Relaxed structures from a DFT study of the gas-phase addition WOCl4 + HI → W(OH)Cl4I

They can include metastable forms and fragments. Learned potentials proposed many of the starting structures.

A free molecule (4 Cl, 1 H, 1 I, 1 O and 1 W atoms, singlet), relaxed in ωB97X-D3(BJ):
8
pbc="F F F"
W -0.041 -0.086 -0.305
Cl -1.618 -1.422 -1.271
Cl -1.404 1.69 -0.772
Cl 1.261 -1.953 -0.08
Cl 1.149 0.425 -2.171
I 1.761 1.467 0.944
O -0.694 -0.241 1.402
H -0.414 0.12 2.253
